Relaxed structures from a DFT study of Ru on Ir's site at the 1/2⟨110⟩ 60° dislocation in Ir (Fm-3m)

They can include metastable forms and reference structures, such as a clean host or a free molecule. Learned potentials proposed many of the starting structures, and made any amorphous part.

The defect in the dipole's cell (Ir629Ru), relaxed in PBEsol with the first 426 atoms held:
630
Lattice="41.2196 0 -0.6772 1.2199 26.5685 0.7014 0 0 8.1259" pbc="T T T"
Ir 24.336 1.26 -0.314
Ir 26.027 3.374 -0.24
Ir 32.51 5.323 -0.163
Ir 27.737 5.492 -0.171
Ir 22.82 5.698 -0.175
Ir 40.429 3.069 -0.131
Ir 37.247 5.254 -0.142
Ir 34.148 7.5 -0.118
Ir 38.822 7.468 -0.115
Ir 29.502 7.641 -0.119
Ir 24.94 7.872 -0.109
Ir 20.484 8.04 -0.073
Ir 35.735 9.694 -0.085
Ir 40.367 9.702 -0.11
Ir 31.114 9.81 -0.072
Ir 26.536 10.019 -0.053
Ir 16.011 7.983 0.024
Ir 21.998 10.23 -0.01
Ir 28.119 12.183 -0.007
Ir 23.564 12.403 0.025
Ir 17.475 10.246 0.074
Ir 19.005 12.484 0.07
Ir 25.146 14.57 0.064
Ir 15.953 14.682 0.139
Ir 20.551 14.695 0.09
Ir 22.118 16.889 0.12
Ir 12.946 10.178 0.213
Ir 14.444 12.432 0.158
Ir 11.351 14.57 0.23
Ir 23.715 19.074 0.159
Ir 11.497 7.925 0.259
Ir 9.859 12.287 0.304
Ir 23.893 25.694 0.313
Ir 8.376 9.992 0.387
Ir 5.27 12.09 0.448
Ir 6.76 14.384 0.36
Ir 2.274 7.549 0.544
Ir 6.922 7.704 0.468
Ir 3.773 9.811 0.503
Ir 2.463 0.949 0.604
Ir 3.997 3.19 0.607
Ir 0.762 5.301 0.563
Ir 5.506 5.436 0.586
Ir 0.671 11.952 0.553
Ir 7.292 1.122 0.678
Ir 8.803 3.365 0.669
Ir 10.305 5.602 0.677
Ir 12.145 1.304 0.775
Ir 17.028 1.386 0.948
Ir 13.699 3.519 0.879
Ir 21.9 1.357 1.022
Ir 18.641 3.585 1.041
Ir 23.597 3.489 1.104
Ir 15.245 5.711 1.092
Ir 34.88 5.274 1.2
Ir 39.614 5.263 1.228
Ir 30.131 5.398 1.186
Ir 25.317 5.599 1.183
Ir 20.22 5.746 1.175
Ir 36.484 7.469 1.239
Ir 41.159 7.496 1.235
Ir 31.819 7.558 1.235
Ir 27.206 7.746 1.238
Ir 18.258 8.008 1.315
Ir 22.705 7.995 1.259
Ir 33.421 9.737 1.276
Ir 38.051 9.682 1.26
Ir 28.818 9.905 1.289
Ir 24.265 10.141 1.319
Ir 19.733 10.259 1.379
Ir 25.842 12.299 1.363
Ir 21.284 12.469 1.398
Ir 22.851 14.649 1.43
Ir 5.482 23.209 1.39
Ir 6.988 25.452 1.382
Ir 13.752 7.978 1.495
Ir 15.216 10.219 1.49
Ir 16.726 12.467 1.462
Ir 13.652 14.636 1.533
Ir 18.251 14.704 1.465
Ir 24.428 16.827 1.468
Ir 15.171 16.891 1.512
Ir 19.802 16.921 1.481
Ir 12.038 19.034 1.535
Ir 16.707 19.131 1.51
Ir 21.382 19.122 1.511
Ir 8.789 21.141 1.481
Ir 13.537 21.285 1.504
Ir 18.272 21.353 1.531
Ir 10.291 23.387 1.456
Ir 15.081 23.522 1.514
Ir 11.82 25.629 1.454
Ir 12.154 12.372 1.579
Ir 9.054 14.484 1.645
Ir 10.546 16.768 1.584
Ir 7.398 18.868 1.626
Ir 23.007 21.306 1.554
Ir 24.653 23.467 1.613
Ir 19.867 23.557 1.579
Ir 16.652 25.742 1.564
Ir 21.483 25.749 1.647
Ir 9.222 7.81 1.74
Ir 10.664 10.097 1.656
Ir 7.565 12.187 1.735
Ir 5.95 16.577 1.71
Ir 6.079 9.893 1.807
Ir 4.466 14.286 1.794
Ir 1.602 3.119 1.934
Ir 3.131 5.362 1.928
Ir 4.603 7.618 1.871
Ir 1.461 9.747 1.895
Ir 2.972 12.011 1.86
Ir 4.875 1.031 1.997
Ir 6.399 3.274 1.99
Ir 7.892 5.521 1.958
Ir 9.719 1.218 2.072
Ir 11.224 3.461 2.081
Ir 14.583 1.353 2.225
Ir 19.468 1.397 2.347
Ir 16.165 3.555 2.34
Ir 12.782 5.647 2.277
Ir 24.336 1.26 2.395
Ir 21.138 3.581 2.435
Ir 26.027 3.374 2.469
Ir 32.51 5.323 2.546
Ir 27.737 5.492 2.538
Ir 17.706 5.741 2.507
Ir 22.82 5.698 2.534
Ir 40.429 3.069 2.577
Ir 37.247 5.254 2.567
Ir 34.148 7.5 2.59
Ir 38.822 7.468 2.594
Ir 29.502 7.641 2.589
Ir 24.94 7.872 2.6
Ir 20.484 8.04 2.636
Ir 35.735 9.694 2.624
Ir 40.367 9.702 2.598
Ir 31.114 9.81 2.636
Ir 16.011 7.983 2.732
Ir 26.536 10.019 2.656
Ir 21.998 10.23 2.698
Ir 28.119 12.183 2.702
Ir 23.564 12.403 2.733
Ir 4.559 25.355 2.693
Ir 17.475 10.246 2.783
Ir 19.005 12.484 2.778
Ir 25.146 14.57 2.772
Ir 15.953 14.682 2.848
Ir 20.551 14.695 2.799
Ir 17.486 16.921 2.847
Ir 22.118 16.889 2.828
Ir 6.395 21.055 2.807
Ir 11.166 21.22 2.848
Ir 7.888 23.301 2.78
Ir 12.688 23.464 2.837
Ir 9.407 25.544 2.772
Ir 12.946 10.178 2.922
Ir 14.444 12.432 2.867
Ir 11.351 14.57 2.938
Ir 12.857 16.839 2.896
Ir 9.711 18.96 2.923
Ir 14.371 19.093 2.871
Ir 19.045 19.142 2.863
Ir 23.715 19.074 2.867
Ir 15.905 21.333 2.87
Ir 20.639 21.343 2.898
Ir 17.475 23.554 2.904
Ir 14.233 25.7 2.857
Ir 11.497 7.925 2.968
Ir 9.859 12.287 3.013
Ir 8.244 16.68 2.993
Ir 22.258 23.529 2.953
Ir 23.893 25.694 3.022
Ir 19.07 25.762 2.969
Ir 8.376 9.992 3.096
Ir 6.76 14.384 3.069
Ir 5.106 18.754 3.079
Ir 6.922 7.704 3.177
Ir 3.773 9.811 3.212
Ir 5.27 12.09 3.156
Ir 2.463 0.949 3.312
Ir 3.997 3.19 3.316
Ir 0.762 5.301 3.272
Ir 5.506 5.436 3.295
Ir 2.274 7.549 3.253
Ir 0.671 11.952 3.262
Ir 7.292 1.122 3.386
Ir 8.803 3.365 3.377
Ir 10.305 5.602 3.386
Ir 12.145 1.304 3.484
Ir 13.699 3.519 3.587
Ir 17.028 1.386 3.657
Ir 21.9 1.357 3.731
Ir 18.641 3.585 3.749
Ir 23.597 3.489 3.813
Ir 15.245 5.711 3.801
Ir 34.88 5.274 3.908
Ir 39.614 5.263 3.937
Ir 30.131 5.398 3.894
Ir 25.317 5.599 3.892
Ir 20.22 5.746 3.883
Ir 36.484 7.469 3.947
Ir 41.159 7.496 3.944
Ir 31.819 7.558 3.943
Ir 27.206 7.746 3.947
Ir 18.258 8.008 4.023
Ir 22.705 7.995 3.968
Ir 33.421 9.737 3.985
Ir 38.051 9.682 3.968
Ir 28.818 9.905 3.998
Ir 24.265 10.141 4.028
Ir 19.733 10.259 4.088
Ir 25.842 12.299 4.071
Ir 21.284 12.469 4.106
Ir 22.851 14.649 4.139
Ir 5.482 23.209 4.098
Ir 6.988 25.452 4.091
Ir 13.752 7.978 4.203
Ir 15.216 10.219 4.199
Ir 16.726 12.467 4.17
Ir 13.652 14.636 4.241
Ir 18.251 14.704 4.174
Ir 24.428 16.827 4.177
Ir 15.171 16.891 4.221
Ir 19.802 16.921 4.19
Ir 12.038 19.034 4.244
Ir 16.707 19.132 4.218
Ir 21.382 19.122 4.219
Ir 8.789 21.141 4.19
Ir 13.537 21.285 4.213
Ir 18.272 21.353 4.239
Ir 10.291 23.387 4.164
Ir 15.081 23.522 4.222
Ir 11.82 25.629 4.163
Ir 12.154 12.372 4.288
Ir 10.546 16.768 4.292
Ir 7.398 18.868 4.335
Ir 23.007 21.306 4.263
Ir 24.653 23.467 4.322
Ir 19.867 23.557 4.287
Ir 16.652 25.742 4.273
Ir 9.222 7.81 4.449
Ir 10.664 10.097 4.365
Ir 7.565 12.187 4.444
Ir 9.054 14.484 4.353
Ir 5.95 16.577 4.419
Ir 21.483 25.749 4.355
Ir 6.079 9.893 4.516
Ir 4.466 14.286 4.503
Ir 1.602 3.119 4.642
Ir 3.131 5.362 4.637
Ir 4.603 7.618 4.579
Ir 1.461 9.747 4.604
Ir 2.972 12.011 4.569
Ir 4.875 1.031 4.705
Ir 6.399 3.274 4.699
Ir 7.892 5.521 4.667
Ir 9.719 1.218 4.78
Ir 11.224 3.461 4.79
Ir 14.583 1.353 4.933
Ir 16.165 3.555 5.048
Ir 12.782 5.647 4.985
Ir 24.336 1.26 5.103
Ir 19.468 1.397 5.056
Ir 21.138 3.581 5.144
Ir 26.027 3.374 5.178
Ir 27.737 5.492 5.246
Ir 17.706 5.741 5.216
Ir 22.82 5.698 5.243
Ir 40.429 3.069 5.286
Ir 32.51 5.323 5.254
Ir 37.247 5.254 5.275
Ir 34.148 7.5 5.299
Ir 38.822 7.468 5.302
Ir 29.502 7.641 5.298
Ir 24.94 7.872 5.308
Ir 20.484 8.04 5.344
Ir 35.735 9.694 5.333
Ir 40.367 9.702 5.307
Ir 31.114 9.81 5.345
Ir 16.011 7.983 5.441
Ir 26.536 10.019 5.365
Ir 21.998 10.23 5.407
Ir 28.119 12.183 5.411
Ir 23.564 12.403 5.442
Ir 4.559 25.355 5.402
Ir 17.475 10.246 5.492
Ir 19.005 12.484 5.487
Ir 25.146 14.57 5.481
Ir 20.551 14.695 5.508
Ir 22.118 16.889 5.537
Ir 6.395 21.055 5.516
Ir 7.888 23.301 5.489
Ir 12.688 23.464 5.546
Ir 9.407 25.544 5.481
Ir 12.946 10.178 5.63
Ir 14.444 12.432 5.576
Ir 11.351 14.57 5.647
Ir 15.953 14.682 5.556
Ir 12.857 16.839 5.605
Ir 17.486 16.921 5.556
Ir 9.711 18.96 5.631
Ir 14.371 19.093 5.58
Ir 19.045 19.142 5.572
Ir 23.715 19.074 5.576
Ir 11.166 21.22 5.557
Ir 15.905 21.333 5.579
Ir 20.639 21.343 5.607
Ir 17.475 23.554 5.613
Ir 14.233 25.7 5.565
Ir 11.497 7.925 5.676
Ir 9.859 12.287 5.722
Ir 8.244 16.68 5.702
Ir 22.258 23.529 5.662
Ir 23.893 25.694 5.73
Ir 19.07 25.762 5.678
Ir 8.376 9.992 5.804
Ir 6.76 14.384 5.778
Ir 5.106 18.754 5.788
Ir 6.922 7.704 5.885
Ir 3.773 9.811 5.921
Ir 5.27 12.09 5.865
Ir 2.463 0.949 6.021
Ir 3.997 3.19 6.024
Ir 0.762 5.301 5.981
Ir 5.506 5.436 6.003
Ir 2.274 7.549 5.961
Ir 0.671 11.952 5.971
Ir 7.292 1.122 6.095
Ir 8.803 3.365 6.086
Ir 10.305 5.602 6.094
Ir 12.145 1.304 6.192
Ir 13.699 3.519 6.296
Ir 17.028 1.386 6.366
Ir 21.9 1.357 6.439
Ir 23.597 3.489 6.521
Ir 18.641 3.585 6.458
Ir 15.245 5.711 6.509
Ir 34.88 5.274 6.617
Ir 39.614 5.263 6.645
Ir 30.131 5.398 6.603
Ir 25.317 5.599 6.6
Ir 20.22 5.746 6.592
Ir 36.484 7.469 6.656
Ir 41.159 7.496 6.652
Ir 31.819 7.558 6.652
Ir 27.206 7.746 6.655
Ir 18.258 8.008 6.732
Ir 22.705 7.995 6.677
Ir 33.421 9.737 6.694
Ir 38.051 9.682 6.677
Ir 28.818 9.905 6.707
Ir 24.265 10.141 6.737
Ir 19.733 10.259 6.796
Ir 25.842 12.299 6.78
Ir 21.284 12.469 6.815
Ir 22.851 14.649 6.848
Ir 5.482 23.209 6.807
Ir 6.988 25.452 6.799
Ir 13.752 7.978 6.912
Ir 15.216 10.219 6.908
Ir 16.726 12.467 6.879
Ir 18.251 14.704 6.882
Ir 24.428 16.827 6.886
Ir 15.171 16.891 6.929
Ir 19.802 16.921 6.899
Ir 16.707 19.132 6.927
Ir 21.382 19.122 6.928
Ir 8.789 21.141 6.899
Ir 13.537 21.285 6.922
Ir 18.272 21.353 6.948
Ir 10.291 23.387 6.873
Ir 15.081 23.522 6.931
Ir 11.82 25.629 6.871
Ir 12.154 12.372 6.997
Ir 13.652 14.636 6.95
Ir 10.546 16.768 7.001
Ir 7.398 18.868 7.043
Ir 12.038 19.034 6.952
Ir 23.007 21.306 6.971
Ir 24.653 23.467 7.03
Ir 19.867 23.557 6.996
Ir 16.652 25.742 6.982
Ir 10.664 10.097 7.074
Ir 9.054 14.484 7.062
Ir 5.95 16.577 7.128
Ir 21.483 25.749 7.064
Ir 9.222 7.81 7.158
Ir 6.079 9.893 7.224
Ir 7.565 12.187 7.153
Ir 4.466 14.286 7.211
Ir 3.131 5.362 7.346
Ir 4.603 7.618 7.288
Ir 1.461 9.747 7.313
Ir 2.972 12.011 7.277
Ir 4.875 1.031 7.414
Ir 1.602 3.119 7.351
Ir 6.399 3.274 7.407
Ir 7.892 5.521 7.376
Ir 9.719 1.218 7.489
Ir 11.224 3.461 7.498
Ir 14.583 1.353 7.642
Ir 12.782 5.647 7.694
Ir 19.468 1.397 7.765
Ir 16.165 3.555 7.757
Ir 21.138 3.581 7.852
Ir 17.706 5.741 7.925
Ir 4.559 25.355 8.11
Ir 6.395 21.055 8.225
Ir 7.888 23.301 8.198
Ir 9.407 25.544 8.19
Ir 12.857 16.839 8.313
Ir 17.486 16.921 8.265
Ir 9.711 18.96 8.34
Ir 14.371 19.093 8.289
Ir 19.045 19.142 8.28
Ir 11.166 21.22 8.266
Ir 15.905 21.333 8.287
Ir 20.639 21.343 8.316
Ir 12.688 23.464 8.254
Ir 17.475 23.554 8.321
Ir 14.233 25.7 8.274
Ir 8.244 16.68 8.411
Ir 22.258 23.529 8.371
Ir 19.07 25.762 8.387
Ir 5.106 18.754 8.497
Ir 34.021 0.873 -0.262
Ir 29.191 1.039 -0.292
Ir 38.85 0.856 -0.19
Ir 35.643 3.057 -0.193
Ir 30.854 3.169 -0.223
Ir 37.292 11.903 -0.064
Ir 38.823 14.134 -0.053
Ir 40.338 16.38 -0.075
Ir 41.803 18.627 -0.056
Ir 32.693 11.983 -0.032
Ir 34.265 14.158 0.003
Ir 29.709 14.35 0.036
Ir 35.821 16.357 0.028
Ir 31.287 16.509 0.081
Ir 26.727 16.74 0.108
Ir 37.299 18.597 0.095
Ir 32.861 18.652 0.141
Ir 28.34 18.902 0.157
Ru 35.258 20.865 0.216
Ir 30.186 21.047 0.211
Ir 25.383 21.24 0.206
Ir 40.237 20.883 0.27
Ir 36.815 23.007 0.334
Ir 31.905 23.154 0.285
Ir 27.057 23.379 0.269
Ir 28.734 25.496 0.338
Ir 3.664 16.477 0.445
Ir 38.47 25.218 0.428
Ir 33.599 25.277 0.365
Ir 2.171 14.211 0.516
Ir 41.779 23.073 0.465
Ir 36.432 0.846 1.12
Ir 31.61 0.941 1.074
Ir 26.766 1.149 1.052
Ir 33.252 3.097 1.143
Ir 28.447 3.264 1.122
Ir 38.034 3.049 1.187
Ir 34.992 11.925 1.309
Ir 39.59 11.914 1.265
Ir 30.401 12.073 1.334
Ir 36.545 14.126 1.334
Ir 41.103 14.161 1.254
Ir 38.08 16.359 1.337
Ir 3.973 20.985 1.343
Ir 2.131 25.278 1.272
Ir 31.986 14.239 1.375
Ir 27.431 14.466 1.405
Ir 33.556 16.404 1.413
Ir 39.544 18.622 1.399
Ir 29.014 16.631 1.451
Ir 35.079 18.583 1.477
Ir 30.617 18.784 1.506
Ir 26.036 19 1.513
Ir 32.661 20.94 1.566
Ir 37.76 20.863 1.581
Ir 27.772 21.151 1.563
Ir 29.475 23.272 1.63
Ir 34.351 23.04 1.65
Ir 39.315 23.038 1.738
Ir 36.029 25.218 1.743
Ir 31.163 25.383 1.703
Ir 26.31 25.604 1.682
Ir 40.908 25.24 1.846
Ir 0.05 0.887 1.905
Ir 1.384 16.411 1.886
Ir 2.838 18.653 1.851
Ir 34.021 0.873 2.447
Ir 29.191 1.039 2.416
Ir 1.479 20.936 2.422
Ir 38.849 0.855 2.518
Ir 35.643 3.057 2.515
Ir 30.855 3.168 2.486
Ir 37.292 11.903 2.645
Ir 40.339 16.379 2.634
Ir 32.693 11.983 2.676
Ir 38.823 14.134 2.655
Ir 34.265 14.157 2.711
Ir 29.709 14.35 2.745
Ir 35.821 16.353 2.737
Ir 41.803 18.627 2.652
Ir 3.047 23.115 2.666
Ir 31.287 16.509 2.79
Ir 26.727 16.74 2.816
Ir 32.859 18.649 2.849
Ir 37.304 18.587 2.801
Ir 28.34 18.902 2.866
Ir 35.229 20.871 2.912
Ir 30.175 21.047 2.921
Ir 25.383 21.24 2.915
Ir 40.246 20.883 2.981
Ir 36.832 23.017 3.045
Ir 31.903 23.155 2.993
Ir 27.057 23.379 2.977
Ir 28.734 25.496 3.046
Ir 38.464 25.214 3.135
Ir 33.596 25.281 3.075
Ir 2.171 14.211 3.225
Ir 3.664 16.476 3.154
Ir 41.784 23.073 3.175
Ir 36.432 0.846 3.828
Ir 31.61 0.941 3.784
Ir 26.767 1.149 3.761
Ir 28.447 3.264 3.831
Ir 38.034 3.048 3.896
Ir 33.252 3.097 3.852
Ir 34.992 11.925 4.017
Ir 39.59 11.915 3.974
Ir 30.401 12.073 4.043
Ir 36.545 14.125 4.042
Ir 41.103 14.161 3.963
Ir 38.081 16.358 4.046
Ir 2.133 25.279 3.98
Ir 31.986 14.238 4.084
Ir 27.431 14.466 4.114
Ir 33.556 16.404 4.122
Ir 39.545 18.621 4.107
Ir 3.972 20.985 4.052
Ir 29.013 16.632 4.16
Ir 35.082 18.578 4.187
Ir 30.617 18.784 4.216
Ir 26.036 19 4.222
Ir 32.644 20.938 4.276
Ir 37.777 20.861 4.293
Ir 27.77 21.151 4.273
Ir 29.473 23.273 4.339
Ir 34.345 23.048 4.366
Ir 39.319 23.041 4.447
Ir 31.162 25.383 4.412
Ir 26.31 25.604 4.391
Ir 36.027 25.219 4.452
Ir 0.05 0.887 4.613
Ir 1.385 16.411 4.595
Ir 2.839 18.653 4.56
Ir 40.91 25.241 4.554
Ir 29.191 1.039 5.125
Ir 1.486 20.936 5.133
Ir 34.021 0.873 5.156
Ir 38.849 0.855 5.226
Ir 35.643 3.057 5.224
Ir 30.855 3.168 5.194
Ir 40.339 16.38 5.343
Ir 37.292 11.903 5.353
Ir 32.693 11.983 5.385
Ir 38.823 14.134 5.364
Ir 34.265 14.157 5.42
Ir 35.822 16.352 5.444
Ir 41.803 18.627 5.362
Ir 3.047 23.117 5.375
Ir 29.709 14.35 5.454
Ir 31.287 16.509 5.499
Ir 26.727 16.74 5.525
Ir 37.304 18.587 5.511
Ir 32.859 18.649 5.559
Ir 28.34 18.902 5.575
Ir 35.232 20.876 5.647
Ir 30.175 21.047 5.626
Ir 25.383 21.24 5.623
Ir 40.247 20.882 5.685
Ir 31.902 23.154 5.703
Ir 27.057 23.379 5.686
Ir 36.833 23.02 5.752
Ir 38.465 25.215 5.844
Ir 33.596 25.28 5.782
Ir 28.734 25.496 5.756
Ir 2.171 14.211 5.934
Ir 3.664 16.477 5.862
Ir 41.781 23.074 5.883
Ir 36.432 0.846 6.537
Ir 31.61 0.941 6.493
Ir 26.767 1.149 6.469
Ir 28.447 3.264 6.539
Ir 38.034 3.048 6.604
Ir 33.251 3.097 6.561
Ir 34.992 11.925 6.726
Ir 39.59 11.914 6.683
Ir 41.103 14.161 6.672
Ir 2.132 25.279 6.689
Ir 30.401 12.073 6.751
Ir 36.545 14.126 6.752
Ir 31.985 14.238 6.793
Ir 27.431 14.466 6.823
Ir 33.556 16.403 6.831
Ir 38.081 16.359 6.755
Ir 39.543 18.625 6.818
Ir 3.97 20.985 6.76
Ir 29.013 16.632 6.869
Ir 35.08 18.578 6.893
Ir 30.617 18.784 6.924
Ir 26.036 19 6.931
Ir 32.66 20.94 6.985
Ir 37.76 20.866 7.003
Ir 27.772 21.151 6.982
Ir 29.474 23.272 7.048
Ir 34.355 23.036 7.083
Ir 31.163 25.383 7.121
Ir 26.31 25.604 7.099
Ir 39.315 23.041 7.156
Ir 36.031 25.219 7.161
Ir 0.05 0.887 7.322
Ir 1.384 16.411 7.304
Ir 2.838 18.653 7.269
Ir 40.908 25.241 7.263
Ir 1.477 20.936 7.84
Ir 3.046 23.115 8.083
